Relaxed structures: P212121 As2O5(100) on R-3m NaTmS2(10-14)

2 cells of As2O5(100) on 5 of NaTmS2(10-14), with [001] along [3-2-1-1]; the film is strained by +3.6% and +1.8% in the plane and −1.4% along its normal. The learned potential PET-MAD placed the film on the substrate, for up to three pairs of terminations. DFT then relaxed up to 6 Å on each side of the interface, with the rest of the substrate held and the rest of the film rigid, and the same atoms of each slab alone.

The interface (64 As, 35 Na, 160 O, 70 S and 35 Tm atoms), relaxed in r2SCAN+rVV10:
364
Lattice="3.896 7.9459 0 -15.5841 7.9459 0 0 0 51.2" pbc="T T F"
S -9.737 6.443 6.528
S -5.841 6.443 6.528
S -1.945 6.443 6.528
S 1.951 6.443 6.528
S -9.737 14.389 6.528
S -1.947 2.208 6.739
Na -7.789 4.378 6.658
Na -3.893 4.378 6.658
Na 0.003 4.378 6.658
S -13.635 10.154 6.739
S -9.739 10.154 6.739
S -5.843 10.154 6.739
S -1.947 10.154 6.739
Na -11.685 12.323 6.658
Na -7.789 12.323 6.658
Tm 0.001 0.276 6.826
Tm -11.687 8.222 6.826
Tm -7.791 8.222 6.826
Tm -3.895 8.222 6.826
Tm 0.001 8.222 6.826
S 0 0.431 9.475
Tm -1.948 2.361 9.473
Na -9.741 6.289 9.467
Na -5.845 6.289 9.467
Na -1.949 6.289 9.467
Na 1.947 6.289 9.467
S -11.688 8.377 9.475
S -7.792 8.377 9.475
S -3.896 8.377 9.475
S 0 8.377 9.475
Tm -13.636 10.307 9.473
Tm -9.74 10.307 9.473
Tm -5.844 10.307 9.473
Tm -1.948 10.307 9.473
Na -9.741 14.235 9.467
S -7.793 4.237 9.566
S -3.897 4.237 9.566
S -0.001 4.237 9.566
S -11.689 12.183 9.566
S -7.793 12.183 9.566
S -1.948 2.413 12.242
S -13.636 10.359 12.242
S -9.74 10.359 12.242
S -5.844 10.359 12.242
S -1.948 10.359 12.242
Na 0 0.305 12.325
Tm -7.792 4.278 12.325
Tm -3.896 4.278 12.325
Tm 0 4.278 12.325
Na -11.688 8.251 12.325
Na -7.792 8.251 12.325
Na -3.896 8.251 12.325
Na 0 8.251 12.325
Tm -11.688 12.224 12.325
Tm -7.792 12.224 12.325
S -9.74 6.143 12.408
S -5.844 6.143 12.408
S -1.948 6.143 12.408
S 1.948 6.143 12.408
S -9.74 14.089 12.408
S -7.792 4.323 15.023
S -3.896 4.323 15.023
S 0 4.323 15.023
S -11.688 12.269 15.023
S -7.792 12.269 15.023
Na -1.948 2.215 15.106
Tm -9.74 6.188 15.106
Tm -5.844 6.188 15.106
Tm -1.948 6.188 15.106
Tm 1.948 6.188 15.106
Na -13.636 10.161 15.106
Na -9.74 10.161 15.106
Na -5.844 10.161 15.106
Na -1.948 10.161 15.106
Tm -9.74 14.134 15.106
S 0 0.107 15.19
S -11.688 8.053 15.19
S -7.792 8.053 15.19
S -3.896 8.053 15.19
S 0 8.053 15.19
S -9.74 6.233 17.804
S -5.844 6.233 17.804
S -1.948 6.233 17.804
S 1.948 6.233 17.804
S -9.74 14.179 17.804
Tm 0 0.152 17.887
Na -7.792 4.125 17.887
Na -3.896 4.125 17.887
Na 0 4.125 17.887
Tm -11.688 8.098 17.887
Tm -7.792 8.098 17.887
Tm -3.896 8.098 17.887
Tm 0 8.098 17.887
Na -11.688 12.071 17.887
Na -7.792 12.071 17.887
S -1.948 2.018 17.971
S -13.636 9.963 17.971
S -9.74 9.963 17.971
S -5.844 9.963 17.971
S -1.948 9.963 17.971
S -11.652 8.15 20.538
S 0.012 0.168 20.577
S -3.89 3.909 20.632
Na -1.919 5.981 20.562
Na -9.693 6.061 20.601
S -3.884 8.135 20.564
S -0.046 8.118 20.608
S -7.753 8.166 20.605
Tm -1.918 2.001 20.666
Na -5.867 6.031 20.663
Tm -13.667 9.992 20.666
Tm -9.677 10.016 20.702
Tm -1.981 9.991 20.655
S -11.666 11.854 20.652
Na 1.921 6.026 20.79
Tm -5.816 10.067 20.763
Na -9.729 13.965 20.752
S -0.034 3.908 20.876
S -7.718 11.917 20.947
S -3.881 11.909 20.962
Tm -4.012 3.857 23.2
Na -11.915 7.818 23.15
Na -3.908 7.921 23.246
Tm -11.66 11.93 23.235
S -2.027 2.077 23.277
S -13.559 9.997 23.318
S -5.729 5.826 23.448
S -9.722 10.009 23.392
S -1.942 9.976 23.433
Na -7.661 7.99 23.547
S -5.709 10.081 23.462
Tm 0.09 3.722 23.649
S 1.914 5.621 23.651
Tm -7.83 11.806 23.747
S -9.736 13.608 23.685
Tm -7.611 3.999 23.812
S -9.676 5.953 23.841
Na 0.223 7.929 23.801
S -2.036 5.606 24.071
Na -11.704 15.691 24.152
O -3.074 4.621 25.099
O -11.842 8.255 25.232
O -9.446 6.673 25.409
O -0.696 3.335 25.739
O 1.123 7.709 25.839
O -7.019 11.716 25.816
O -7.156 4.565 25.971
O -14.986 8.632 26.094
As -2.261 3.458 26.227
As -10.901 7.36 26.185
As -4.273 7.707 26.2
As -12.016 11.671 26.268
O -3.385 2.219 26.455
O -5.928 7.113 26.637
O -13.648 11.131 26.736
O -11.708 6.005 26.854
As -6.381 5.498 27.086
O -4.324 9.328 27.056
O -12.031 13.308 27.099
As -14.194 9.53 27.168
O -3.23 6.814 27.281
As 0.924 8.363 27.308
O -10.993 10.747 27.338
As -7.083 12.35 27.343
O -10.194 8.274 27.458
O -2.219 4.451 27.6
O -4.91 4.75 27.579
O -12.791 8.723 27.766
O -0.705 8.361 28.09
O -6.557 10.643 28.116
O 1.281 6.719 28.218
O -8.622 12.121 28.158
O -9.838 5.273 28.325
O -2.007 1.373 28.377
O -7.416 5.989 28.354
As -5.009 10.068 28.432
O 0.414 2.105 28.486
As -3.436 5.458 28.471
As 2.839 6.11 28.453
As -11.264 9.37 28.485
O -3.957 11.388 28.727
O -11.724 15.395 28.752
O -1.856 5.963 29.32
O -9.643 9.76 29.325
As -0.629 1.084 29.542
As -8.451 5.023 29.499
O -4.482 6.46 29.529
As -1.28 7.532 29.499
O -3.664 3.994 29.591
O -11.476 7.909 29.607
O -12.26 10.414 29.572
As -9.115 11.339 29.584
O -5.218 8.936 29.662
O -12.978 12.906 29.662
O -2.633 8.5 29.878
O -10.415 12.392 29.921
O -1.087 2.711 30.341
O -8.889 6.664 30.278
O -6.935 4.899 30.552
O -0.092 7.229 30.648
O -14.73 8.832 30.595
As -2.671 3.224 30.721
As -10.46 7.184 30.726
As -4.147 7.8 30.693
O 2.339 8.007 30.695
O -7.87 11.123 30.679
As -11.948 11.763 30.699
O -5.457 11.967 30.687
O 0.291 9.764 31
O -7.487 13.71 30.998
O -5.757 7.433 31.485
O -13.549 11.406 31.485
As -6.297 5.838 31.795
O -3.124 6.775 31.773
As 0.953 8.218 31.805
O -3.924 9.286 31.818
As -14.09 9.811 31.795
O -10.916 10.748 31.773
As -6.839 12.191 31.805
O -11.716 13.259 31.818
O -2.365 4.305 31.977
O -10.157 8.278 31.977
O -4.992 4.829 32.23
O -12.784 8.801 32.23
O 1.371 6.584 32.582
O -6.421 10.557 32.582
O -0.616 8.372 32.806
O -8.408 12.345 32.806
O -2.108 1.318 33.002
O 0.349 2.167 32.988
O -9.9 5.291 33.002
As -3.429 5.476 32.981
O -7.443 6.139 32.988
As 2.949 6.083 33.001
As -11.221 9.449 32.981
As -4.843 10.056 33.001
O -3.939 11.483 33.292
O -11.731 15.456 33.292
O -1.801 5.863 33.768
O -9.593 9.836 33.768
As -0.706 1.104 34.088
O -3.632 4.005 34.101
As -8.498 5.077 34.088
O -4.419 6.514 34.061
As -1.251 7.455 34.078
O -11.425 7.978 34.101
O -12.211 10.487 34.061
As -9.043 11.428 34.078
O -5.187 8.983 34.267
O -12.979 12.956 34.267
O -2.562 8.456 34.518
O -10.354 12.428 34.518
O -1.128 2.737 34.865
O -8.92 6.71 34.865
O -6.934 4.917 35.099
O -14.726 8.89 35.099
As -2.711 3.233 35.281
As -10.503 7.206 35.281
O -0.104 7.16 35.272
As -4.125 7.811 35.274
O 2.354 8.009 35.285
O -7.896 11.132 35.272
As -11.917 11.784 35.274
O -5.438 11.982 35.285
O 0.28 9.754 35.576
O -7.512 13.727 35.576
O -5.757 7.433 36.057
O -13.549 11.406 36.057
O -3.124 6.775 36.344
O -10.916 10.748 36.344
As -6.297 5.838 36.366
As 0.953 8.218 36.376
O -3.924 9.286 36.39
As -14.09 9.811 36.366
As -6.839 12.191 36.376
O -11.716 13.259 36.39
O -2.365 4.305 36.548
O -10.157 8.278 36.548
O -4.992 4.829 36.801
O -12.784 8.801 36.801
O 1.371 6.584 37.153
O -6.421 10.557 37.153
O -0.616 8.372 37.378
O -8.408 12.345 37.378
O -2.108 1.318 37.573
O 0.349 2.167 37.559
O -9.9 5.291 37.573
As -3.429 5.476 37.553
O -7.443 6.139 37.559
As 2.949 6.083 37.572
As -11.221 9.449 37.553
As -4.843 10.056 37.572
O -3.939 11.483 37.863
O -11.731 15.456 37.863
O -1.801 5.863 38.339
O -9.593 9.836 38.339
O -4.456 6.5 38.628
As -1.269 7.463 38.629
O -12.248 10.473 38.628
As -9.061 11.436 38.629
As -0.699 1.075 38.671
As -8.491 5.048 38.671
O -3.674 4.017 38.751
O -11.466 7.99 38.751
O -5.22 8.977 38.812
O -13.012 12.95 38.812
O -2.623 8.467 38.948
O -10.415 12.44 38.948
O -1.138 2.688 39.492
O -8.93 6.661 39.492
O -6.901 4.921 39.75
O -14.693 8.894 39.75
As -2.773 3.073 39.809
As -10.565 7.046 39.809
O -0.11 7.082 39.786
As -4.142 7.855 39.785
O 2.335 7.961 39.807
O -7.903 11.055 39.786
As -11.934 11.828 39.785
O -5.457 11.934 39.807
O 0.211 9.624 40.079
O -7.581 13.597 40.079
O -2.962 6.775 40.714
O -5.688 7.378 40.683
O -10.754 10.748 40.714
O -13.48 11.351 40.683
As 0.923 8.093 40.942
As -6.869 12.066 40.942
As -6.213 5.792 41.023
O -3.904 9.203 40.958
As -14.005 9.765 41.023
O -11.696 13.176 40.958
O -2.601 3.911 41.3
O -10.393 7.884 41.3
O -4.825 4.936 41.577
O 1.371 6.485 41.638
O -12.617 8.909 41.577
O -6.421 10.458 41.638
As -3.073 5.522 41.844
As -10.865 9.495 41.844
O -0.562 8.204 42.019
O -8.354 12.177 42.019
O -2.063 1.205 42.082
O -9.855 5.178 42.082
As -4.913 9.819 42.241
As -12.705 13.792 42.241
O 0.517 2.008 42.324
O -7.275 5.981 42.324
O -1.347 5.56 42.373
O -9.139 9.533 42.373
O -3.97 11.28 42.488
O -11.762 15.253 42.488
As -0.712 0.899 43.161
As -8.504 4.872 43.161
As -0.907 7.012 43.225
As -8.7 10.985 43.225
O -3.539 6.285 43.409
O -11.331 10.258 43.409
O -5.172 8.85 43.488
O -12.964 12.823 43.488
O -2.658 7.417 43.578
O -10.45 11.39 43.578
O 0.086 6.979 44.474
O -7.706 10.952 44.474

The strained slab of P212121 As2O5(100) alone (64 As and 160 O atoms), relaxed in r2SCAN+rVV10:
224
Lattice="3.896 7.9459 0 -15.5841 7.9459 0 0 0 33.6" pbc="T T F"
O -3.876 4.045 7.06
O -11.666 8.021 7.06
O -1.82 2.156 7.939
O -9.61 6.134 7.939
O -7.017 4.888 7.991
O -14.805 8.86 7.993
O 1.73 8.692 8.088
O -6.058 12.669 8.089
As -3.211 3.294 8.309
As -11.003 7.269 8.311
As -4.155 7.761 8.338
As -11.946 11.733 8.342
O -5.785 7.324 8.932
O -13.577 11.297 8.932
As -6.391 5.695 9.217
O -4.053 9.412 9.181
As -14.181 9.668 9.22
O -0.187 10.015 9.18
O -11.84 13.386 9.181
O -7.978 13.989 9.182
O -3.15 6.799 9.405
O -10.938 10.772 9.407
O -2.469 4.315 9.503
O -10.259 8.285 9.505
As 0.834 8.583 9.636
As -6.959 12.555 9.636
O -4.998 4.854 9.854
O 1.43 6.81 9.919
O -12.79 8.822 9.857
O -6.369 10.781 9.922
O -0.731 7.944 10.147
O -8.523 11.915 10.144
O 0.325 2.19 10.504
O -7.47 6.168 10.499
As 2.952 6.22 10.46
As -4.846 10.191 10.461
As -3.455 5.445 10.56
As -11.246 9.416 10.56
O -2.157 1.463 10.798
O -9.95 5.436 10.798
O -3.907 11.576 10.8
O -11.695 15.553 10.801
O -1.818 5.797 11.428
O -9.609 9.77 11.425
As -0.581 1.196 11.685
O -3.65 4.016 11.737
As -8.371 5.17 11.681
O -4.409 6.543 11.666
As -1.27 7.37 11.67
O -11.443 7.987 11.737
O -5.12 9.098 11.725
O -12.198 10.514 11.666
As -9.059 11.342 11.668
O -12.908 13.074 11.725
O -2.532 8.478 11.984
O -10.321 12.449 11.983
O -1.009 2.8 12.523
O -8.802 6.77 12.522
O -6.838 4.992 12.657
O 0.033 7.244 12.713
O -14.63 8.965 12.657
O -7.758 11.219 12.712
As -4.084 7.884 12.794
As -11.876 11.857 12.793
As -2.615 3.299 12.852
As -10.407 7.272 12.853
O 2.457 8.073 12.866
O -5.337 12.051 12.862
O -3.546 1.89 13.157
O -11.336 5.861 13.154
O -5.68 7.523 13.598
O -13.472 11.496 13.598
As -6.22 5.929 13.907
O -3.046 6.865 13.885
As 1.031 8.308 13.917
O -3.847 9.376 13.931
As -14.012 9.902 13.907
O -10.838 10.838 13.885
As -6.761 12.281 13.917
O -11.639 13.349 13.931
O -2.288 4.395 14.089
O -10.08 8.368 14.089
O -4.914 4.919 14.342
O -12.707 8.892 14.342
O 1.448 6.674 14.694
O -6.344 10.647 14.694
O -0.539 8.463 14.919
O -8.331 12.436 14.919
O -2.031 1.408 15.115
O 0.426 2.257 15.1
O -9.823 5.381 15.115
As -3.352 5.566 15.094
O -7.366 6.23 15.1
As 3.027 6.174 15.113
As -11.144 9.54 15.094
As -4.766 10.147 15.113
O -3.862 11.574 15.404
O -11.654 15.547 15.404
O -1.724 5.953 15.88
O -9.516 9.926 15.88
As -0.629 1.194 16.201
O -3.555 4.095 16.214
As -8.421 5.167 16.201
O -4.341 6.605 16.174
As -1.174 7.545 16.19
O -11.347 8.068 16.214
O -12.133 10.577 16.174
As -8.966 11.518 16.19
O -5.11 9.073 16.379
O -12.902 13.046 16.379
O -2.485 8.546 16.631
O -10.277 12.519 16.631
O -1.051 2.828 16.977
O -8.843 6.801 16.977
O -6.857 5.007 17.212
O -14.649 8.98 17.212
As -2.633 3.324 17.393
O -0.027 7.25 17.384
As -10.425 7.296 17.393
As -4.047 7.901 17.386
O 2.432 8.099 17.398
O -7.818 11.223 17.384
As -11.839 11.874 17.386
O -5.36 12.072 17.398
O -3.539 1.898 17.688
O -11.331 5.871 17.688
O -5.68 7.523 18.169
O -13.472 11.496 18.169
As -6.22 5.929 18.479
O -3.046 6.865 18.456
As 1.031 8.308 18.488
O -3.847 9.376 18.502
As -14.012 9.902 18.479
O -10.838 10.838 18.456
As -6.761 12.281 18.488
O -11.639 13.349 18.502
O -2.288 4.395 18.66
O -10.08 8.368 18.66
O -4.914 4.919 18.914
O -12.707 8.892 18.914
O 1.448 6.674 19.265
O -6.344 10.647 19.265
O -0.539 8.463 19.49
O -8.331 12.436 19.49
O -2.031 1.408 19.686
O 0.426 2.257 19.672
O -9.823 5.381 19.686
As -3.352 5.566 19.665
O -7.366 6.23 19.672
As 3.027 6.174 19.684
As -11.144 9.54 19.665
As -4.766 10.147 19.684
O -3.862 11.574 19.976
O -11.654 15.547 19.976
O -1.724 5.953 20.452
O -9.516 9.926 20.452
O -4.379 6.59 20.741
As -1.192 7.554 20.742
O -12.171 10.563 20.741
As -8.984 11.527 20.742
As -0.622 1.165 20.784
As -8.414 5.138 20.784
O -3.596 4.108 20.864
O -11.388 8.081 20.864
O -5.143 9.068 20.924
O -12.935 13.04 20.924
O -2.545 8.558 21.061
O -10.337 12.531 21.061
O -1.061 2.779 21.604
O -8.853 6.752 21.604
As -2.696 3.163 21.921
O -6.824 5.011 21.862
As -10.488 7.136 21.921
O -0.033 7.172 21.898
As -4.065 7.946 21.898
O 2.412 8.052 21.92
O -14.616 8.984 21.862
O -7.825 11.145 21.898
As -11.857 11.918 21.898
O -5.38 12.024 21.92
O 0.289 9.715 22.192
O -7.503 13.687 22.192
O -2.885 6.865 22.826
O -5.611 7.469 22.796
O -10.677 10.838 22.826
O -13.403 11.441 22.796
As -6.136 5.882 23.136
As 1 8.183 23.055
O -3.827 9.293 23.071
As -13.928 9.855 23.136
As -6.791 12.156 23.055
O -11.619 13.266 23.071
O -2.523 4.001 23.413
O -10.315 7.974 23.413
O -4.748 5.026 23.69
O -12.54 8.999 23.69
O 1.448 6.575 23.75
O -6.344 10.548 23.75
As -2.995 5.612 23.957
As -10.787 9.585 23.957
O -0.485 8.294 24.131
O -8.277 12.267 24.131
O -1.986 1.296 24.194
O -9.778 5.269 24.194
O 0.595 2.099 24.436
O -7.197 6.072 24.436
As -4.835 9.91 24.353
As -12.627 13.883 24.353
O -1.27 5.651 24.486
O -9.062 9.623 24.486
O -3.893 11.37 24.601
O -11.685 15.343 24.601
As -0.635 0.989 25.274
As -8.427 4.962 25.274
As -0.83 7.102 25.337
As -8.622 11.075 25.337
O -3.462 6.375 25.522
O -11.254 10.348 25.522
O -5.095 8.94 25.6
O -12.887 12.913 25.6
O -2.581 7.507 25.691
O -10.373 11.48 25.691
O 0.163 7.069 26.586
O -7.629 11.042 26.586
